Relaxed surfaces of RbBa2HfFO4 (I4/mcm)

Miller indices refer to the conventional cell with roughly a = 7.5 Å, c = 12.1 Å. A slab's termination, or an adsorbate's site, needn't be the most stable one. Unless it was free, the lattice is the bulk crystal's, which may come from another functional.

A (101) slab (16 Ba, 8 F, 8 Hf, 32 O and 8 Rb atoms), relaxed in r2SCAN:
72
Lattice="8.0514 0 0 -1.015 13.3079 0 0 0 28.7448" pbc="T T F"
F 3.547 2.492 8.32
O -0.349 6.168 8.451
O 4.773 12.095 8.71
Ba 1.836 0.831 9.007
Ba 5.413 7.235 9.129
Rb 5.819 1.447 9.44
O 0.321 2.877 9.379
O 1.338 11.581 9.363
Hf 7.562 4.672 9.642
Rb 1.362 7.936 9.631
O 3.85 9.312 9.575
Hf 3.31 11.187 9.596
O 5.635 4.739 10.022
Ba 6.734 11.056 9.967
Ba 3.111 4.164 10.17
O 6.752 8.339 10.959
F 8.042 0.064 11.054
F 3.515 6.649 11.124
O 3.033 1.519 11.21
O 0.57 5.128 11.229
O 3.834 11.55 11.437
Ba 0.455 2.496 12.271
Ba 4.073 9.097 12.315
O 1.484 8.996 12.512
O 5.928 2.243 12.577
Hf -0.444 8.859 12.656
Rb 1.316 12.144 12.722
Hf 4.001 2.112 12.811
O 6.715 10.581 12.849
Rb 5.772 5.462 12.862
O 3.116 3.845 12.976
Ba 5.26 12.713 13.222
Ba 1.754 6.059 13.277
O -0.531 7.658 14.197
F -0.063 4.288 14.295
O 0.538 0.932 14.382
O 3.995 0.928 14.363
F 3.581 10.881 14.45
O 4.049 7.51 14.548
Ba 6.31 2.455 15.523
Ba 1.764 9.109 15.468
O 0.403 11.323 15.769
O 4.855 4.587 15.896
Rb 5.797 9.706 15.883
Hf -0.483 13.056 15.934
Rb 2.202 3.024 16.023
Hf 3.962 6.309 16.089
O 2.035 6.172 16.233
O 5.641 12.925 16.168
Ba 7.496 6.071 16.43
Ba 3.063 12.672 16.474
O 7.736 3.618 17.308
O 1.501 0.342 17.535
O 2.948 10.04 17.516
F 0.004 8.519 17.621
F 4.543 1.796 17.691
O 4.817 6.829 17.786
Ba 0.407 11.004 18.574
O 5.935 10.429 18.723
Ba 4.835 4.112 18.778
Hf 0.208 3.981 19.148
Rb 2.156 7.232 19.114
Hf 4.008 10.496 19.103
O -0.332 5.856 19.17
Rb 6.765 0.413 19.305
O 2.18 3.587 19.382
O 3.197 12.291 19.366
Ba 6.156 7.934 19.616
Ba 2.697 1.03 19.738
O 6.796 3.073 20.034
O 3.867 9 20.294
F -0.029 12.676 20.425

A (101) slab (16 Ba, 8 F, 8 Hf, 32 O and 8 Rb atoms), relaxed in r2SCAN:
72
Lattice="8.0514 0 0 -1.015 13.3079 0 0 0 28.6773" pbc="T T F"
F 6.884 13.181 8.255
O 2.985 0.995 8.504
O 6.215 7.676 8.458
Ba 0.599 2.16 8.937
Ba 4.081 9.015 9.053
O 1.374 8.715 9.217
O 5.97 2.327 9.407
Rb 1.007 11.944 9.353
Hf 4.005 2.132 9.636
Rb 5.707 5.28 9.619
Hf -0.604 8.651 9.556
O 2.884 3.768 9.757
O 6.368 10.263 9.892
Ba 5.284 12.69 10.055
Ba 1.713 6.007 10.165
F 3.394 10.925 10.883
O 3.935 7.431 11.045
F -0.052 4.328 11.066
O 0.485 0.891 11.202
O -0.421 7.616 11.215
O 4.143 1.177 11.352
Ba 6.34 2.455 12.228
Ba 1.729 9.144 12.223
O 5.005 4.709 12.534
O 0.488 11.369 12.533
Rb 2.257 3.028 12.747
Hf 4.019 6.371 12.707
Rb 5.806 9.702 12.749
Hf -0.516 13.022 12.763
O 2.085 6.139 12.881
O 5.6 12.774 12.88
Ba 2.995 12.734 13.184
Ba 7.531 6.066 13.253
O 4.974 7.082 14.247
F 0.01 8.534 14.273
O 3.11 9.994 14.32
O 1.423 0.38 14.358
F 4.524 1.84 14.405
O 7.61 3.292 14.43
Ba 5.054 4.308 15.424
Ba 0.523 10.948 15.494
O 2.448 4.236 15.797
O 5.97 10.908 15.797
Rb 6.778 0.672 15.928
Rb 2.276 7.347 15.931
Hf 4.034 10.66 15.914
Hf 0.514 4.003 15.971
O 7.58 5.666 16.144
O 3.031 12.314 16.144
Ba 6.244 7.92 16.449
Ba 2.804 1.23 16.454
O 0.391 9.198 17.325
O 4.954 2.758 17.462
O 4.049 9.483 17.476
O 0.598 2.943 17.632
F 4.586 6.046 17.611
F 0.124 12.758 17.795
Ba 2.82 4.367 18.512
Ba 6.286 10.992 18.623
O 6.217 0.111 18.785
O 1.649 6.607 18.921
Hf 0.528 8.243 19.041
Hf 5.137 1.724 19.121
Rb 6.878 5.095 19.058
O 6.615 8.047 19.27
Rb 2.511 11.738 19.324
O 3.159 1.659 19.461
Ba 0.452 1.359 19.624
Ba 3.934 8.215 19.74
O 6.369 2.698 20.22
O 1.548 9.379 20.173
F 4.686 10.501 20.422

A (100) slab (12 Ba, 6 F, 6 Hf, 24 O and 6 Rb atoms), relaxed in r2SCAN:
54
Lattice="7.5268 0 0 0 12.0828 0 0 0 28.2696" pbc="T T F"
Ba 5.25 0 8.308
Ba 2.276 6.041 8.308
O 6.202 1.92 9.302
O 1.325 4.121 9.302
O 1.325 7.961 9.302
O 6.202 10.163 9.302
F 3.868 0 10.33
Hf 0 3.021 10.297
F 3.658 6.041 10.33
Hf 0 9.062 10.297
Rb 3.763 3.021 10.575
Rb 3.763 9.062 10.575
O 0.881 1.755 11.461
O 6.646 4.286 11.461
O 6.646 7.796 11.461
O 0.881 10.328 11.461
Ba 6.279 0 11.806
Ba 1.247 6.041 11.806
Ba 2.405 0 12.645
Ba 5.122 6.041 12.645
O 4.782 1.743 13.067
O 2.745 4.299 13.067
O 2.745 7.784 13.067
O 4.782 10.34 13.067
F 0 0 14.135
Rb 0 3.021 14.135
Hf 3.763 3.021 14.135
F 0 6.041 14.135
Rb 0 9.062 14.135
Hf 3.763 9.062 14.135
O 2.745 1.743 15.202
O 4.782 4.299 15.202
O 4.782 7.784 15.202
O 2.745 10.34 15.202
Ba 5.122 0 15.625
Ba 2.405 6.041 15.625
Ba 1.247 0 16.464
Ba 6.279 6.041 16.464
O 6.646 1.755 16.809
O 0.881 4.286 16.809
O 0.881 7.796 16.809
O 6.646 10.328 16.809
Rb 3.763 3.021 17.694
Rb 3.763 9.062 17.694
F 3.658 0 17.94
F 3.868 6.041 17.94
Hf 0 3.021 17.972
Hf 0 9.062 17.972
O 1.325 1.92 18.967
O 6.202 4.121 18.967
O 6.202 7.961 18.967
O 1.325 10.163 18.967
Ba 2.276 0 19.962
Ba 5.25 6.041 19.962

A (112) slab (12 Ba, 6 F, 6 Hf, 24 O and 6 Rb atoms), relaxed in r2SCAN:
54
Lattice="8.0514 0 0 0 10.6445 0 0 0 27.8807" pbc="T T F"
Ba 5.531 0.875 8.139
O 7.656 2.377 8.222
Rb 0.564 5.219 8.184
O 6.325 9.537 9.152
O 6.47 6.601 9.375
O 1.38 7.815 9.445
Ba 4.057 7.8 9.414
F 3.484 0.076 9.74
F 3.218 5.223 9.863
Hf 7.524 8.12 9.851
Hf 7.491 2.562 10.122
O 5.535 2.312 10.267
Ba 3.012 2.674 10.639
O 0.336 4.143 10.841
O 0.487 1.244 11.105
Rb 5.779 5.32 11.821
O 7.687 8.165 11.808
Ba 1.66 6.09 11.88
Ba 1.805 9.902 11.872
O 4.047 7.91 11.956
Rb 5.78 10.604 12.035
O 3.108 4.134 12.987
O 3.145 1.232 13.081
Ba 0.511 2.642 13.472
O 5.983 2.694 13.715
F 0 0 13.94
F 0 5.322 13.94
Hf 3.992 7.923 13.926
Hf 4.059 2.721 13.955
O 2.068 7.95 14.166
Ba 7.54 8.003 14.409
O 4.907 9.412 14.799
O 4.944 6.51 14.894
Rb 2.271 0.04 15.845
O 4.004 2.734 15.925
Ba 6.246 0.743 16.009
Ba 6.391 4.554 16
O 0.365 2.479 16.073
Rb 2.272 5.324 16.06
O 7.564 9.401 16.776
O 7.715 6.502 17.04
Ba 5.039 7.97 17.242
O 2.516 8.333 17.614
Hf 0.56 8.082 17.759
Hf 0.527 2.525 18.03
F 4.834 5.421 18.018
F 4.568 10.569 18.141
O 6.672 2.83 18.436
Ba 3.994 2.844 18.466
O 1.582 4.044 18.505
O 1.726 1.108 18.728
Rb 7.488 5.425 19.697
O 0.395 8.268 19.659
Ba 2.52 9.77 19.742

A (301) slab (20 Ba, 10 F, 10 Hf, 40 O and 10 Rb atoms), relaxed in r2SCAN with the first 43 atoms held:
90
Lattice="7.5268 0 0 -3.7634 18.5108 0 0 0 30.4678" pbc="T T F"
O 6.487 4.771 12.215
O 1.04 17.025 12.635
Ba 2.421 0.273 12.692
F 3.763 12.596 12.777
Ba 1.342 6.408 12.863
O -1.04 8.166 12.92
O 4.804 1.909 13.34
O 1.04 10.687 13.443
Hf 0 15.553 13.391
Rb 3.763 15.553 13.391
O 2.723 4.429 13.863
Ba 5.105 6.188 13.92
F 0 0 14.006
Ba -1.342 12.323 14.091
O 1.04 14.082 14.148
Rb 0 2.958 14.62
Hf 3.763 2.958 14.62
O 2.723 7.824 14.568
O -1.04 16.602 14.672
O 4.804 10.344 15.091
Ba 2.421 12.103 15.148
F 0 5.915 15.234
Ba 1.342 18.238 15.32
O 2.723 1.486 15.377
Rb 0 8.873 15.848
Hf 3.763 8.873 15.848
O -2.723 13.739 15.796
O 4.804 4.006 15.9
O 2.723 16.26 16.319
Ba -2.421 18.018 16.376
Ba 2.421 5.642 16.548
F 0 11.83 16.462
O 4.804 7.401 16.605
O 6.487 1.144 17.024
O 2.723 9.921 17.128
Rb 0 14.788 17.076
Hf 3.763 14.788 17.076
O 1.04 3.664 17.548
Ba 6.185 5.423 17.605
F 0 17.746 17.69
Ba 5.105 11.558 17.776
O 2.723 13.316 17.833
O 1.04 7.059 18.253
Ba 5.339 1.113 8.294
O -2.348 15.252 8.914
O 2.528 17.552 8.927
Ba 2.242 7.094 9.472
O 6.226 2.827 9.673
Hf 3.748 16.217 9.785
Rb -0.057 16.436 9.863
O 1.286 5.066 10.172
F 3.89 0.739 10.272
Ba -2.425 13.2 10.426
O 2.841 14.63 10.567
Hf -0.047 3.764 10.897
O 1.339 8.767 10.93
Rb 3.765 3.671 11.133
O -2.944 17.213 11.223
O -0.995 11.108 11.348
F 3.634 6.72 11.448
Ba 6.322 0.512 11.72
Ba 1.337 12.904 11.698
O 0.85 2.298 11.799
O -0.873 14.427 12.006
Hf 0.021 9.609 12.136
Rb 3.865 9.499 12.367
Rb 3.656 2.239 18.171
Hf 0.001 2.21 18.328
O -2.802 15.898 18.354
O -0.849 9.502 18.602
Ba 1.21 11.33 18.809
O 1.181 0.804 18.96
F 3.897 5.104 18.952
Ba 2.351 17.378 18.977
O -0.857 13.024 19.146
Rb 3.751 8.167 19.372
O 6.215 3.064 19.555
Hf 0.033 8.066 19.563
O 0.78 15.591 19.829
F 3.646 11.018 20.147
O -1.308 6.749 20.244
Ba -1.536 17.111 20.246
Hf -0.078 14.018 20.632
O 1.28 9.002 20.785
Rb 3.6 14.225 20.782
Ba 5.272 4.706 20.985
F 3.603 17.084 21.077
O 1.194 12.668 21.427
O -1.464 14.882 21.61
Ba 2.242 10.716 22.17
